Relaxed structures: Fm-3m KCl(100) on Pm-3m BaZrO3(100)

1 cell of KCl(100) on 1 of BaZrO3(100), with [01-1] along [010]; the film is strained by −4.9% and −4.9% in the plane and +0.8% along its normal. The learned potential PET-MAD placed the film on the substrate, for up to three pairs of terminations. DFT then relaxed up to 6 Å on each side of the interface, with the rest of the substrate held and the rest of the film rigid, and the same atoms of each slab alone.

The interface (5 Ba, 6 Cl, 6 K, 15 O and 5 Zr atoms), relaxed in r2SCAN+rVV10:
37
Lattice="4.1947 0 0 0 4.1947 0 0 0 50.4" pbc="T T F"
O 2.089 2.092 6.671
Ba 0.007 0.002 6.821
Zr 2.098 2.097 8.712
O 4.193 2.091 8.738
O 2.095 4.192 8.738
O 2.097 2.096 10.863
Ba 0 4.194 10.886
O 2.097 0 12.952
O 0 2.097 12.952
Zr 2.097 2.097 12.952
Ba 0 0 15.05
O 2.097 2.097 15.05
O 2.097 0 17.147
O 0 2.097 17.147
Zr 2.097 2.097 17.147
Ba 0 0 19.244
O 2.097 2.097 19.244
O 2.098 0 21.333
O 0 2.098 21.333
Zr 2.098 2.098 21.332
O 2.098 2.098 23.441
Ba 0 0.001 23.48
O 2.098 0.001 25.478
O 0 2.098 25.478
Zr 2.098 2.098 25.47
K 0 0.001 27.632
Cl 2.098 2.098 28.151
Cl 4.192 0 31.055
K 2.094 2.097 31.197
Cl 2.093 2.096 34.287
K 4.191 4.193 34.287
K 2.093 2.096 37.433
Cl 4.191 4.193 37.433
K 0.003 0.003 40.585
Cl 2.099 2.1 40.584
Cl 4.191 0.001 43.737
K 2.094 2.098 43.714

The strained slab of Fm-3m KCl(100) alone (6 Cl and 6 K atoms), relaxed in r2SCAN+rVV10:
12
Lattice="4.1947 0 0 0 4.1947 0 0 0 28.8" pbc="T T F"
Cl 2.097 2.098 6.519
K 0 0.001 6.556
K 2.095 2.093 9.688
Cl 4.192 4.191 9.687
Cl 2.092 2.093 12.831
K 4.189 4.19 12.831
K 2.092 2.093 15.977
Cl 4.189 4.19 15.977
K 0.001 0 19.128
Cl 2.097 2.097 19.128
K 2.092 2.095 22.257
Cl 4.189 4.192 22.281

The interface (5 Ba, 6 Cl, 6 K, 15 O and 5 Zr atoms), relaxed in r2SCAN+rVV10:
37
Lattice="4.1947 0 0 0 4.1947 0 0 0 51.2" pbc="T T F"
O 0.002 2.095 6.893
Zr 2.095 2.093 6.921
O 2.101 4.192 6.894
Ba 4.193 4.192 8.828
O 2.1 2.096 8.903
O 0.001 2.095 11.014
Zr 2.095 2.096 11.023
O 2.1 4.194 11.015
Ba 0 0 13.098
O 2.097 2.097 13.098
O 2.097 0 15.195
O 0 2.097 15.195
Zr 2.097 2.097 15.195
Ba 0 0 17.293
O 2.097 2.097 17.293
O 2.097 0 19.39
O 0 2.097 19.39
Zr 2.097 2.097 19.39
Ba 0 0.001 21.453
O 2.098 2.096 21.483
O 0 2.097 23.586
Zr 2.097 2.098 23.62
O 2.097 4.194 23.586
Ba 4.193 0.002 25.497
O 2.099 2.093 25.682
K 2.098 2.091 28.431
Cl 0.001 4.188 28.646
Cl 2.099 2.086 31.683
K 0.002 4.183 31.737
K 2.1 2.083 34.861
Cl 0.003 4.18 34.861
Cl 2.1 2.083 38.007
K 0.003 4.18 38.007
K 2.106 2.087 41.158
Cl 0.008 4.184 41.157
Cl 2.1 2.085 44.31
K 0.003 4.182 44.287
